Relaxed structures from a DFT study of interstitial F in a stack of amorphous HfO2 between Pt(111) electrodes

They can include metastable forms and reference structures, such as a clean host or a free molecule. Learned potentials proposed many of the starting structures, and made any amorphous part.

A periodic cell (FHf46O92Pt75), relaxed in r2SCAN:
214
Lattice="10.0476 0 0 0.3865 10.0402 0 -0.5314 -0.224 28.2501" pbc="T T T"
Pt 9.007 7.309 0.027
Pt 7.036 9.311 0.025
Pt 9.767 9.921 0.001
Pt 4.545 1.175 0.117
Pt 5.357 3.784 0.072
Pt 3.534 5.841 0.134
Pt 6.236 6.42 0.073
Pt 8.927 1.494 2.223
Pt 7.016 3.548 2.211
Pt 9.748 4.176 2.159
Pt 5.829 8.17 2.244
Pt 3.452 0.098 2.35
Pt 6.222 0.86 2.254
Pt 1.528 2.107 2.301
Pt 2.339 4.813 2.342
Pt 7.788 6.182 2.262
Pt 0.445 6.821 2.343
Pt 8.522 8.861 2.284
Pt 4.216 2.814 2.362
Pt 5.037 5.495 2.386
Pt 3.111 7.514 2.358
Pt 1.173 9.473 2.368
Pt 8.556 3.098 4.441
Pt 7.779 0.382 4.523
Pt 5.847 2.402 4.464
Pt 1.151 3.819 4.548
Pt 6.631 5.086 4.502
Pt 5.445 9.736 4.488
Pt 0.389 1.098 4.579
Pt 3.083 1.748 4.567
Pt 3.852 4.458 4.599
Pt 9.319 5.762 4.584
Pt 4.653 7.105 4.601
Pt 7.386 7.743 4.553
Pt 10.057 8.424 4.65
Pt 1.914 6.464 4.708
Pt 2.672 9.09 4.672
Pt 4.707 1.273 6.669
Pt 7.434 1.98 6.697
Pt 5.485 3.959 6.676
Pt 0.001 2.721 6.83
Pt 2.661 3.388 6.769
Pt 8.193 4.722 6.768
Pt 6.227 6.656 6.796
Pt 4.296 8.682 6.836
Pt 7.043 9.326 6.772
Pt 9.326 0.011 6.901
Pt 1.947 0.683 6.852
Pt 3.497 6.036 6.911
Pt 8.941 7.384 6.909
Pt 0.779 5.367 7.08
Pt 1.534 8.049 7.084
Pt 4.26 2.854 8.836
Pt 7.108 3.557 8.913
Pt 6.266 0.869 8.963
Pt 5.201 5.501 8.987
Pt 3.594 0.276 9.063
Pt 1.599 2.311 9.096
Pt 5.894 8.287 9.127
Pt 8.921 1.579 9.222
Pt 2.366 4.983 9.235
Pt 7.79 6.331 9.163
Pt 3.177 7.689 9.199
Pt 1.232 9.736 9.309
Pt 9.683 4.26 9.365
Pt 0.367 6.985 9.402
Pt 8.548 8.98 9.366
O 5.347 4.733 10.909
F 5.963 2.273 11.121
O 2.892 5.036 11.24
O 3.243 7.812 11.253
O 0.918 0.109 11.372
O 9.238 4.219 11.412
Hf 3.941 3.114 11.521
O 9.97 6.789 11.502
Hf 4.807 6.599 11.68
Hf 8.956 0.777 11.882
Hf 7.119 4.001 11.909
O 3.796 1.012 11.983
Hf 1.383 8.164 12.029
O 5.826 8.31 12.027
Hf 7.926 7.888 12.132
Hf 1.008 4.863 12.222
O 7.542 9.937 12.226
O 6.932 6.045 12.348
O 2.168 3.08 12.553
O 7.893 2.301 12.689
O 5.191 3.54 13.022
O 9.65 8.947 12.967
Hf 5.277 0.092 13.146
O 0.123 1.646 13.277
O 1.846 6.497 13.251
Hf 2.105 1.147 13.351
O 4.624 6.436 13.646
O 2.209 9.066 13.669
O 0.181 4.418 14.017
O 7.366 4.241 14.081
O 7.751 7.691 14.154
O 4 1.514 14.362
Hf 8.875 2.785 14.46
O 4.644 9.042 14.534
Hf 3.182 7.493 14.634
Hf 6.51 6.063 14.65
O 6.377 0.858 14.754
Hf 5.555 2.865 14.905
Hf 9.376 8.816 15.144
O 8.928 0.902 15.389
O 1.851 1.208 15.381
O 0.357 7.145 15.442
O 5.109 4.601 15.688
Hf 0.806 5.311 15.787
O 2.722 5.766 15.839
Hf 3.694 0.228 16.163
O 7.335 2.861 16.177
O 9.833 3.371 16.237
O 5.434 7.011 16.186
O 7.759 5.994 16.318
O 3.12 8.354 16.48
O 7.991 8.867 16.573
O 4.874 1.897 16.695
Hf 7.031 0.815 16.829
O 0.537 9.332 16.774
Hf 0.448 1.372 16.908
Hf 4.243 5.669 17.273
Hf 8.257 4.392 17.424
O 5.751 9.536 17.492
O 2.159 0.468 17.746
Hf 6.792 7.608 17.653
O 0.25 5.256 17.759
O 8.746 1.207 17.94
Hf 1.77 8.41 18.023
O 6.061 4.413 18.131
O 3.279 4.041 18.19
Hf 4.842 2.782 18.527
O 0.963 2.679 18.618
O 2.551 6.481 18.601
O 5.116 6.849 18.784
O 6.566 1.592 18.85
O 7.828 6.164 18.917
O 4.097 1.112 19.35
O 8.366 3.727 19.269
Hf 1.475 4.606 19.362
O 0.349 7.974 19.542
O 7.42 8.567 19.461
Hf 2.136 1.312 19.68
O 2.808 8.907 19.702
Hf 8.622 1.803 19.91
Hf 5.771 0.049 20.047
O 0.263 0.51 19.966
Hf 6.635 4.734 20.155
Hf 3.744 7.122 20.325
O 4.981 3.568 20.406
Hf 8.755 7.28 20.435
O 2.324 3.022 20.801
O 0.13 5.382 20.869
O 2.654 5.47 21.013
O 7.453 0.697 21.112
O 5.095 8.565 21.21
Hf 1.266 9.041 21.228
O 7.36 3.257 21.389
O 5.135 5.87 21.357
O -0.302 2.523 21.533
O 7.696 5.826 21.563
O 2.339 0.529 21.657
O 5.063 1.06 21.703
Hf 3.817 3.976 22.051
O 0.04 7.691 22.107
O 2.651 7.757 22.097
O 7.78 8.325 22.222
Hf 8.972 4.25 22.353
Hf 6.223 7.152 22.479
Hf 1.364 6.128 22.707
O 0.114 0.083 22.794
Hf 6.659 1.816 22.751
Hf 1.177 1.91 22.762
Hf 3.906 -0.148 22.887
O 0.972 4.072 23.062
O 5.509 3.559 23.264
O 3.021 2.578 23.363
O 3.05 5.247 23.721
O 9.41 5.761 23.679
Hf 9.184 8.852 23.742
O 5.18 8.292 23.823
O 8.063 3.169 23.927
O 7.819 0.607 23.967
O 5.178 0.908 24.097
O 6.324 6.035 24.12
O 2.512 0.018 24.366
O 0.895 7.559 24.601
O 0.707 2.297 24.775
Hf 2.305 3.787 24.935
Hf 6.16 4.274 25.091
O 8.067 7.752 25.153
Hf 8.895 1.728 25.348
O -0.343 -0.145 25.476
Hf 9.379 6.18 25.599
Hf 5.863 7.618 25.584
Hf 1.935 8.959 25.646
O 4.267 3.296 25.702
Hf 5.055 1.325 25.981
O 6.823 2.245 26.025
O 0.978 4.981 25.977
O 7.972 4.773 26.058
O 3.794 8.135 26.179
O 6.247 9.494 26.297
O 5.413 5.799 26.36
Pt -0.425 2.265 28.024
Pt 7.848 4.449 28.125
Pt 0.465 4.944 28.105
Pt 1.429 0.276 28.165
Pt 6.972 1.813 28.205
Pt 2.178 2.901 28.209
Pt 1.045 7.663 28.191
Pt 3.719 8.274 28.23

A periodic cell (FHf46O92Pt75), relaxed in r2SCAN:
214
Lattice="10.0476 0 0 0.3865 10.0402 0 -0.5314 -0.224 28.2501" pbc="T T T"
Pt 8.987 7.309 0.033
Pt 7.027 9.317 0.023
Pt 9.758 9.924 -0.003
Pt 4.54 1.169 0.115
Pt 5.352 3.774 0.076
Pt 3.538 5.827 0.126
Pt 6.227 6.411 0.078
Pt 8.897 1.477 2.226
Pt 6.988 3.51 2.241
Pt 9.71 4.143 2.175
Pt 5.815 8.14 2.238
Pt 3.433 0.066 2.337
Pt 6.197 0.831 2.266
Pt 1.509 2.084 2.297
Pt 2.317 4.773 2.328
Pt 7.766 6.141 2.277
Pt 0.423 6.782 2.322
Pt 3.099 7.477 2.336
Pt 8.499 8.835 2.284
Pt 1.149 9.444 2.346
Pt 4.206 2.783 2.369
Pt 5.029 5.463 2.389
Pt 7.743 0.341 4.512
Pt 5.808 2.355 4.501
Pt 8.525 3.048 4.489
Pt 6.595 5.028 4.537
Pt 5.412 9.694 4.485
Pt 0.35 1.053 4.553
Pt 3.047 1.7 4.562
Pt 1.131 3.766 4.552
Pt 3.829 4.405 4.595
Pt 9.278 5.705 4.588
Pt 4.627 7.06 4.593
Pt 7.345 7.685 4.551
Pt 10.015 8.366 4.621
Pt 2.635 9.048 4.636
Pt 1.895 6.414 4.656
Pt 4.657 1.221 6.698
Pt 7.358 1.92 6.738
Pt 5.438 3.909 6.736
Pt 1.898 0.609 6.819
Pt 10.011 2.645 6.838
Pt 2.685 3.302 6.781
Pt 8.103 4.62 6.831
Pt 6.172 6.594 6.821
Pt 4.254 8.619 6.803
Pt 6.984 9.285 6.765
Pt 9.256 -0.054 6.851
Pt 3.466 5.969 6.88
Pt 8.874 7.313 6.894
Pt 0.719 5.302 6.964
Pt 1.492 7.968 7.008
Pt 3.563 0.17 9.034
Pt 1.533 2.192 8.995
Pt 4.279 2.746 8.963
Pt 6.198 0.789 9.067
Pt 6.967 3.414 9.113
Pt 2.294 4.903 9.095
Pt 5.098 5.403 9.081
Pt 5.828 8.196 9.117
Pt 8.825 1.486 9.195
Pt 7.698 6.232 9.155
Pt 3.112 7.598 9.163
Pt 1.129 9.607 9.186
Pt 9.575 4.213 9.252
Pt 0.299 6.92 9.341
Pt 8.454 8.884 9.331
F 1.717 2.415 11.081
O 2.61 4.888 11.096
O 0.791 -0.031 11.203
O 5.195 4.765 11.152
O 3.217 7.73 11.239
O 9.278 4.292 11.307
O 10.009 6.831 11.521
Hf 3.773 3.167 11.608
Hf 4.941 6.788 11.614
Hf 7.152 4.105 11.846
Hf 9.019 0.846 11.862
O 3.727 1.048 12.05
Hf 1.417 8.19 12.088
O 5.891 8.451 12.121
O 7.21 0.032 12.208
Hf 7.98 8.003 12.17
Hf 0.951 4.937 12.274
O 7.036 6.139 12.275
O 8.032 2.443 12.571
O 5.481 2.897 12.733
O 9.682 9.012 13.02
O 2.454 3.389 13.148
Hf 5.312 0.26 13.166
O 0.189 1.709 13.284
O 1.849 6.52 13.335
Hf 2.157 1.31 13.472
O 4.684 6.489 13.584
O 2.292 9.132 13.664
O 7.221 4.267 14.03
O 0.003 4.514 14.018
O 7.777 7.741 14.171
O 4.051 1.541 14.466
Hf 8.835 2.818 14.461
Hf 3.28 7.555 14.636
O 4.731 9.125 14.576
O 6.496 0.97 14.738
Hf 6.521 6.134 14.655
Hf 5.593 2.911 14.861
Hf 9.39 8.86 15.18
O 8.977 0.953 15.4
O 1.897 1.24 15.461
O 0.31 7.168 15.508
O 5.076 4.637 15.62
Hf 0.841 5.344 15.744
O 2.748 5.852 15.847
Hf 3.731 0.26 16.217
O 7.377 2.946 16.16
O -0.168 3.396 16.21
O 5.419 7.051 16.169
O 7.74 6.03 16.32
O 3.138 8.413 16.48
O 7.972 8.928 16.577
O 4.994 1.92 16.703
Hf 7.046 0.882 16.842
O 0.537 9.372 16.806
Hf 0.458 1.419 16.933
Hf 4.251 5.684 17.268
Hf 8.309 4.447 17.424
O 5.761 9.568 17.55
O 0.277 5.282 17.73
Hf 6.796 7.642 17.664
O 2.158 0.492 17.783
O 8.746 1.263 17.948
Hf 1.785 8.437 18.025
O 6.056 4.45 18.113
O 3.281 4.053 18.163
Hf 4.851 2.814 18.529
O 0.959 2.716 18.638
O 2.573 6.499 18.604
O 5.129 6.878 18.776
O 6.579 1.633 18.875
O 7.848 6.191 18.906
O 4.099 1.145 19.343
O 8.367 3.758 19.26
Hf 1.488 4.641 19.364
O 0.366 7.994 19.543
O 7.436 8.586 19.466
Hf 2.14 1.345 19.696
O 2.82 8.923 19.712
Hf 8.626 1.835 19.926
Hf 5.777 0.072 20.034
O 0.266 0.534 19.973
Hf 6.649 4.757 20.143
Hf 3.757 7.147 20.33
O 4.993 3.6 20.403
Hf 8.772 7.301 20.439
O 2.344 3.062 20.797
O 0.136 5.401 20.86
O 2.661 5.503 21.022
O 7.463 0.71 21.116
O 5.112 8.585 21.209
Hf 1.278 9.064 21.229
O 7.374 3.273 21.381
O 5.146 5.892 21.355
O -0.286 2.547 21.539
O 7.705 5.843 21.555
O 2.346 0.558 21.662
O 5.067 1.079 21.696
Hf 3.829 4.003 22.053
O 0.056 7.71 22.106
O 2.669 7.789 22.108
O 7.797 8.338 22.225
Hf 8.981 4.272 22.356
Hf 6.236 7.169 22.48
Hf 6.666 1.83 22.747
Hf 1.379 6.154 22.719
O 0.126 0.101 22.801
Hf 1.185 1.931 22.776
Hf 3.916 -0.135 22.881
O 0.98 4.098 23.067
O 5.519 3.576 23.259
O 3.028 2.605 23.364
O 3.063 5.27 23.728
O 9.413 5.786 23.677
Hf 9.195 8.868 23.744
O 5.194 8.308 23.823
O 8.073 3.184 23.923
O 7.826 0.622 23.967
O 5.187 0.924 24.09
O 6.337 6.048 24.119
O 2.528 0.04 24.369
O 0.909 7.573 24.596
O 0.714 2.316 24.782
Hf 2.317 3.808 24.94
Hf 6.169 4.285 25.09
O 8.076 7.769 25.159
Hf 8.899 1.743 25.349
O -0.333 -0.129 25.475
Hf 9.38 6.192 25.601
Hf 5.869 7.627 25.585
Hf 1.947 8.973 25.642
O 4.275 3.308 25.7
Hf 5.057 1.337 25.975
O 6.824 2.258 26.021
O 0.977 4.992 25.973
O 7.979 4.782 26.058
O 3.798 8.135 26.17
O 6.245 9.506 26.295
O 5.424 5.805 26.359
Pt -0.427 2.27 28.028
Pt 7.864 4.452 28.131
Pt 0.475 4.951 28.107
Pt 1.423 0.272 28.162
Pt 6.977 1.819 28.21
Pt 2.176 2.895 28.205
Pt 1.032 7.662 28.183
Pt 3.713 8.266 28.222

A periodic cell (FHf46O92Pt75), relaxed in r2SCAN:
214
Lattice="10.0476 0 0 0.3865 10.0402 0 -0.5314 -0.224 28.2501" pbc="T T T"
Pt 8.963 7.312 0.035
Pt 7.003 9.316 0.027
Pt 9.735 9.924 0.007
Pt 4.518 1.167 0.108
Pt 5.332 3.772 0.068
Pt 3.513 5.828 0.125
Pt 6.2 6.408 0.072
Pt 8.87 1.48 2.219
Pt 6.949 3.515 2.229
Pt 9.684 4.155 2.159
Pt 5.781 8.145 2.238
Pt 3.407 0.077 2.343
Pt 6.169 0.838 2.262
Pt 1.477 2.089 2.305
Pt 2.287 4.786 2.331
Pt 7.726 6.143 2.271
Pt 0.389 6.796 2.325
Pt 3.065 7.492 2.344
Pt 8.466 8.836 2.291
Pt 4.172 2.786 2.371
Pt 4.985 5.469 2.391
Pt 1.12 9.451 2.361
Pt 7.709 0.351 4.51
Pt 5.763 2.362 4.5
Pt 8.479 3.062 4.454
Pt 1.082 3.781 4.541
Pt 6.538 5.03 4.532
Pt 7.302 7.69 4.548
Pt 5.378 9.703 4.488
Pt 0.313 1.067 4.567
Pt 3.006 1.708 4.574
Pt 3.773 4.412 4.606
Pt 9.231 5.719 4.571
Pt 4.583 7.073 4.599
Pt 9.978 8.381 4.635
Pt 1.855 6.435 4.657
Pt 2.597 9.071 4.662
Pt 4.61 1.23 6.71
Pt 7.305 1.934 6.72
Pt 5.362 3.913 6.744
Pt 9.946 2.674 6.813
Pt 2.614 3.3 6.792
Pt 8.036 4.637 6.794
Pt 6.119 6.604 6.816
Pt 4.21 8.637 6.817
Pt 6.948 9.299 6.76
Pt 9.226 -0.043 6.864
Pt 1.854 0.636 6.859
Pt 0.677 5.327 6.938
Pt 3.416 5.982 6.886
Pt 8.832 7.326 6.885
Pt 1.454 7.986 7.033
Pt 4.196 2.753 8.988
Pt 3.5 0.179 9.068
Pt 6.137 0.805 9.067
Pt 8.766 1.491 9.143
Pt 1.46 2.217 9.052
Pt 6.891 3.42 9.081
Pt 2.243 4.884 9.082
Pt 5.048 5.416 9.095
Pt 7.642 6.278 9.129
Pt 5.777 8.226 9.109
Pt 9.483 4.259 9.164
Pt 3.077 7.583 9.179
Pt 1.109 9.633 9.232
Pt 0.272 6.958 9.338
Pt 8.408 8.907 9.322
O 2.579 4.77 11.061
F 0.857 2.65 11.231
O 9.108 4.462 11.188
O 5.189 4.768 11.221
O 3.231 7.678 11.25
O 0.892 -0.051 11.259
O 9.986 6.829 11.484
Hf 3.841 3.126 11.626
Hf 5 6.817 11.608
Hf 9.137 0.884 11.851
Hf 7.162 4.128 11.852
O 3.692 1.035 12.009
Hf 1.427 8.1 12.112
O 5.927 8.504 12.107
O 7.29 0.083 12.191
Hf 0.875 4.78 12.159
Hf 8.013 8.037 12.17
O 7.049 6.169 12.287
O 8.17 2.506 12.526
O 5.542 2.773 12.711
O 9.712 8.986 13.015
Hf 5.36 0.314 13.132
O 2.441 3.27 13.064
O 1.839 6.42 13.314
O 0.19 1.56 13.441
Hf 2.171 1.231 13.498
O 4.715 6.506 13.576
O 2.294 9.06 13.691
O -0.009 4.436 13.945
O 7.187 4.249 14.018
O 7.775 7.764 14.17
O 4.075 1.543 14.452
Hf 8.811 2.76 14.482
Hf 6.538 6.141 14.647
Hf 3.311 7.53 14.637
O 4.753 9.15 14.558
O 6.556 1.009 14.71
Hf 5.603 2.909 14.875
Hf 9.402 8.841 15.173
O 8.953 0.929 15.477
O 1.949 1.204 15.492
O 0.279 7.122 15.463
O 5.068 4.634 15.616
Hf 0.863 5.315 15.649
O 2.757 5.847 15.844
Hf 3.762 0.237 16.217
O 7.398 2.957 16.181
O -0.133 3.374 16.176
O 5.43 7.049 16.163
O 7.748 6.022 16.308
O 3.175 8.395 16.485
O 7.988 8.913 16.58
O 5.027 1.903 16.697
O 0.569 9.333 16.786
Hf 7.087 0.875 16.853
Hf 0.476 1.397 16.939
Hf 4.263 5.681 17.271
Hf 8.361 4.462 17.417
O 5.786 9.558 17.566
O 0.316 5.267 17.678
Hf 6.812 7.633 17.663
O 2.162 0.464 17.801
O 8.777 1.227 17.977
Hf 1.813 8.422 18.025
O 6.057 4.458 18.11
O 3.294 4.042 18.158
Hf 4.87 2.81 18.52
O 0.974 2.706 18.63
O 2.593 6.488 18.606
O 5.147 6.873 18.781
O 6.599 1.631 18.875
O 7.88 6.184 18.893
O 8.378 3.75 19.245
O 4.115 1.143 19.334
Hf 1.503 4.637 19.342
O 0.386 7.994 19.541
O 7.45 8.573 19.47
Hf 2.157 1.34 19.699
O 2.839 8.911 19.722
Hf 8.64 1.834 19.937
Hf 5.791 0.064 20.026
O 0.284 0.539 19.998
Hf 6.662 4.754 20.131
Hf 3.774 7.139 20.335
O 5.007 3.594 20.397
Hf 8.793 7.295 20.435
O 2.354 3.061 20.793
O 0.145 5.395 20.847
O 2.669 5.5 21.019
O 7.473 0.704 21.117
O 5.13 8.578 21.211
Hf 1.297 9.059 21.232
O 7.386 3.272 21.375
O 5.159 5.882 21.36
O 7.716 5.842 21.545
O -0.279 2.547 21.55
O 2.364 0.555 21.667
O 5.079 1.072 21.691
Hf 3.841 4.001 22.045
O 0.072 7.706 22.103
O 2.688 7.785 22.117
O 7.814 8.332 22.23
Hf 8.989 4.274 22.357
Hf 6.252 7.165 22.478
Hf 6.675 1.828 22.743
Hf 1.392 6.151 22.715
O 0.145 0.094 22.808
Hf 1.196 1.927 22.776
Hf 3.931 -0.141 22.881
O 0.988 4.1 23.067
O 5.527 3.571 23.257
O 3.036 2.608 23.362
O 3.073 5.271 23.727
O 9.42 5.789 23.676
Hf 9.207 8.866 23.744
O 5.206 8.302 23.824
O 8.078 3.185 23.923
O 7.838 0.622 23.963
O 5.201 0.923 24.086
O 6.349 6.044 24.118
O 2.549 0.041 24.378
O 0.914 7.575 24.599
O 0.721 2.316 24.78
Hf 2.322 3.811 24.936
Hf 6.17 4.282 25.088
O 8.082 7.771 25.162
Hf 8.905 1.742 25.346
O -0.325 -0.127 25.477
Hf 9.385 6.194 25.6
Hf 5.877 7.62 25.584
Hf 1.954 8.975 25.643
O 4.274 3.304 25.704
Hf 5.052 1.33 25.972
O 6.824 2.252 26.022
O 0.981 4.991 25.973
O 7.976 4.788 26.054
O 3.796 8.129 26.173
O 6.239 9.501 26.295
O 5.412 5.8 26.351
Pt 9.602 2.267 28.027
Pt 7.845 4.457 28.122
Pt 0.451 4.942 28.105
Pt 1.401 0.269 28.171
Pt 6.956 1.825 28.2
Pt 2.156 2.892 28.215
Pt 1.009 7.66 28.184
Pt 3.693 8.263 28.222

A periodic cell (FHf46O92Pt75), relaxed in r2SCAN:
214
Lattice="10.0476 0 0 0.3865 10.0402 0 -0.5314 -0.224 28.2501" pbc="T T T"
Pt 2.769 3.166 0.03
Pt 9.054 7.356 0.038
Pt 4.305 8.552 0.014
Pt 9.812 9.979 0.027
Pt 5.427 3.825 0.126
Pt 6.284 6.46 0.094
Pt 7.086 9.363 0.052
Pt 4.605 1.222 0.16
Pt 3.591 5.886 0.166
Pt 8.953 1.518 2.249
Pt 9.761 4.194 2.163
Pt 6.254 0.879 2.315
Pt 1.561 2.128 2.341
Pt 7.039 3.562 2.267
Pt 7.804 6.198 2.282
Pt 0.475 6.836 2.335
Pt 5.859 8.204 2.295
Pt 8.553 8.881 2.303
Pt 3.497 0.129 2.408
Pt 4.253 2.835 2.426
Pt 2.365 4.836 2.358
Pt 5.069 5.523 2.422
Pt 3.155 7.545 2.403
Pt 1.216 9.492 2.386
Pt 5.853 2.403 4.538
Pt 8.57 3.085 4.479
Pt 7.791 0.358 4.563
Pt 0.418 1.084 4.591
Pt 3.107 1.748 4.647
Pt 1.175 3.812 4.563
Pt 3.86 4.481 4.637
Pt 6.625 5.094 4.554
Pt 9.328 5.751 4.569
Pt 7.395 7.735 4.578
Pt 10.088 8.417 4.641
Pt 5.452 9.75 4.591
Pt 1.942 6.476 4.7
Pt 4.666 7.14 4.673
Pt 2.714 9.104 4.753
Pt 7.418 1.931 6.735
Pt 5.453 3.956 6.739
Pt 4.7 1.249 6.812
Pt 0.023 2.677 6.827
Pt 2.711 3.369 6.826
Pt 8.159 4.682 6.779
Pt 7.034 9.299 6.845
Pt 9.341 -0.028 6.895
Pt 1.98 0.654 6.944
Pt 6.206 6.665 6.869
Pt 8.94 7.353 6.882
Pt 0.798 5.346 6.978
Pt 3.508 6.056 6.95
Pt 4.284 8.714 7.041
Pt 1.549 8.026 7.107
Pt 4.294 2.801 8.983
Pt 7.021 3.454 8.96
Pt 6.257 0.851 9.098
Pt 1.591 2.267 9.105
Pt 5.185 5.486 9.082
Pt 8.906 1.512 9.191
Pt 9.631 4.204 9.165
Pt 2.382 4.916 9.193
Pt 7.756 6.287 9.169
Pt 5.909 8.271 9.245
Pt 0.361 6.927 9.307
Pt 3.213 7.618 9.312
Pt 1.225 9.673 9.314
Pt 3.59 0.241 9.428
Pt 8.535 8.924 9.4
O 5.294 4.62 10.957
O 9.155 4.236 11.17
O 2.803 4.934 11.225
O 0.844 0.006 11.381
O 9.98 6.618 11.364
O 3.189 7.601 11.367
O 3.597 0.691 11.551
Hf 3.766 3.051 11.737
Hf 7.184 4.006 11.705
Hf 8.881 0.622 11.825
F 5.735 2.252 11.919
Hf 1.267 8.026 11.92
Hf 0.87 4.744 12.098
Hf 4.56 6.225 12.088
Hf 7.696 7.825 12.115
O 5.668 8.159 12.091
O 1.81 2.849 12.269
O 7.398 9.909 12.311
O 8.075 2.33 12.417
O 6.836 5.934 12.481
O 9.473 8.763 12.818
Hf 5.079 0.058 12.941
Hf 1.95 0.939 13.243
O 4.429 4.258 13.206
O 1.756 6.353 13.186
O -0.003 1.375 13.382
O 3.888 1.844 13.591
O 1.757 8.967 13.69
O 9.94 4.395 13.818
O 6.957 3.897 13.865
O 4.553 6.683 14.021
O 7.751 7.589 14.2
O 4.135 9.282 14.314
Hf 8.689 2.678 14.361
Hf 2.793 7.469 14.625
Hf 5.239 2.983 14.749
Hf 6.638 5.904 14.745
O 5.819 0.757 14.867
Hf 9.345 8.761 15.04
O 8.588 0.759 15.24
O 2.004 1.171 15.273
O 0.52 7.242 15.438
Hf 0.51 5.268 15.657
O 5.097 4.624 15.825
O 2.504 5.642 15.779
O 8.277 5.355 15.889
O 7.198 2.739 15.999
O -0.096 3.158 15.956
Hf 3.795 0.142 16.156
O 5.848 6.892 16.314
O 4.473 2.064 16.542
O 3.261 8.07 16.555
O 8.056 8.802 16.627
Hf 7.039 0.774 16.696
O 0.544 9.439 16.708
Hf 0.642 1.393 16.807
Hf 4.072 5.951 17.09
Hf 8.401 3.914 17.404
O 5.739 9.584 17.42
O 2.273 0.353 17.662
O 0.261 5.045 17.663
O 8.826 1.7 17.767
Hf 6.784 7.742 17.852
Hf 1.722 8.441 18.012
O 6.432 4.253 18.127
O 3.454 4.332 18.21
Hf 4.914 2.934 18.347
O 1.296 2.664 18.383
O 2.421 6.552 18.628
O 6.631 1.547 18.725
O 5.036 6.949 18.728
O 7.816 6.317 18.954
O 4.184 1.252 19.254
Hf 1.562 4.624 19.291
O 8.632 3.814 19.386
O 0.314 8.084 19.522
Hf 2.241 1.307 19.61
O 7.43 8.726 19.573
O 2.802 8.964 19.667
O 0.279 0.587 19.832
Hf 8.657 1.843 19.909
Hf 5.772 0.21 20.111
Hf 6.73 4.776 20.114
O 5.043 3.64 20.29
Hf 3.749 7.169 20.311
Hf 8.76 7.363 20.492
O 2.368 3.052 20.695
O 0.229 5.481 20.871
O 2.737 5.477 20.982
O 7.457 0.799 21.148
O 5.086 8.677 21.214
Hf 1.269 9.112 21.199
O 5.212 5.954 21.272
O 7.388 3.302 21.369
O -0.25 2.549 21.487
O 2.353 0.574 21.615
O 7.752 5.874 21.577
O 5.05 1.229 21.722
Hf 3.886 3.975 21.973
O 2.633 7.791 22.036
O 0.066 7.761 22.118
Hf 9.029 4.29 22.303
O 7.795 8.38 22.254
Hf 6.227 7.217 22.474
Hf 1.401 6.154 22.634
O 0.108 0.152 22.745
Hf 1.204 1.947 22.749
Hf 6.703 1.904 22.804
Hf 3.926 -0.039 22.91
O 1.018 4.087 23.017
O 3.069 2.593 23.297
O 5.557 3.642 23.262
O 3.096 5.273 23.65
O 9.476 5.783 23.658
O 5.188 8.372 23.817
Hf 9.218 8.907 23.771
O 8.165 3.192 23.875
O 7.841 0.654 24.002
O 5.209 0.976 24.124
O 6.323 6.117 24.12
O 2.491 0.056 24.329
O 0.906 7.625 24.626
O 0.764 2.342 24.765
Hf 2.348 3.84 24.878
Hf 6.149 4.367 25.12
O 8.108 7.789 25.16
Hf 8.942 1.8 25.349
O -0.295 -0.073 25.467
Hf 9.428 6.209 25.576
Hf 5.876 7.699 25.587
O 4.268 3.344 25.678
Hf 1.957 9.01 25.665
Hf 5.114 1.402 26.022
O 6.857 2.347 25.998
O 7.986 4.83 26.032
O 1.038 5.014 25.957
O 3.83 8.219 26.196
O 6.289 9.558 26.316
O 5.419 5.88 26.37
Pt -0.365 2.317 28.027
Pt 7.915 4.499 28.119
Pt 0.524 4.997 28.107
Pt 1.482 0.321 28.195
Pt 7.046 1.866 28.228
Pt 1.099 7.715 28.216
